Relaxed structures: Pb2CdI6

In Pb2CdI6, every I atom was replaced by Cl or Br. Each began in the structure of Pb2CdI6, and the atoms and the lattice relaxed within its symmetry.

Pb2CdI6 (P-31m), relaxed in r2SCAN+rVV10 (VASP):
{"group": "P-31m", "cell": {"a": 7.764, "c": 7.035}, "sites": [["Cd", "1a", 0, 0, 0], ["I", "6k", 0, 0.3129, 0.2576], ["Pb", "2c", "1/3", "2/3", 0]]}

Pb2CdI6 (P-31m), relaxed in rev-vdW-DF2 (VASP):
{"group": "P-31m", "cell": {"a": 7.772, "c": 6.995}, "sites": [["Cd", "1a", 0, 0, 0], ["I", "6k", 0, 0.3132, 0.261], ["Pb", "2c", "1/3", "2/3", 0]]}

Pb2CdI6 (P-31m), relaxed in LDA (SIESTA):
{"group": "P-31m", "cell": {"a": 7.552, "c": 6.653}, "sites": [["Cd", "1a", 0, 0, 0], ["I", "6k", 0, 0.3112, 0.2713], ["Pb", "2c", "1/3", "2/3", 0]]}

Pb2CdCl6 (P-31m), unstable to distortion according to a learned potential, relaxed in r2SCAN+rVV10 (VASP):
{"group": "P-31m", "cell": {"a": 7.201, "c": 5.792}, "sites": [["Cd", "1a", 0, 0, 0], ["Cl", "6k", 0, 0.3077, 0.2541], ["Pb", "2c", "1/3", "2/3", 0]]}

Pb2CdCl6 (P-31m), unstable to distortion according to a learned potential, relaxed in rev-vdW-DF2 (VASP):
{"group": "P-31m", "cell": {"a": 7.228, "c": 5.789}, "sites": [["Cd", "1a", 0, 0, 0], ["Cl", "6k", 0, 0.3084, 0.2559], ["Pb", "2c", "1/3", "2/3", 0]]}

Pb2CdCl6 (P-31m), unstable to distortion according to a learned potential, relaxed in LDA (SIESTA):
{"group": "P-31m", "cell": {"a": 7.037, "c": 5.451}, "sites": [["Cd", "1a", 0, 0, 0], ["Cl", "6k", 0, 0.3064, 0.2697], ["Pb", "2c", "1/3", "2/3", 0]]}

Pb2CdBr6 (P-31m), unstable to distortion according to a learned potential, relaxed in rev-vdW-DF2 (VASP):
{"group": "P-31m", "cell": {"a": 7.425, "c": 6.326}, "sites": [["Br", "6k", 0, 0.3097, 0.2595], ["Cd", "1a", 0, 0, 0], ["Pb", "2c", "1/3", "2/3", 0]]}

Pb2CdBr6 (P-31m), unstable to distortion according to a learned potential, relaxed in LDA (SIESTA):
{"group": "P-31m", "cell": {"a": 7.215, "c": 5.982}, "sites": [["Br", "6k", 0, 0.3075, 0.272], ["Cd", "1a", 0, 0, 0], ["Pb", "2c", "1/3", "2/3", 0]]}
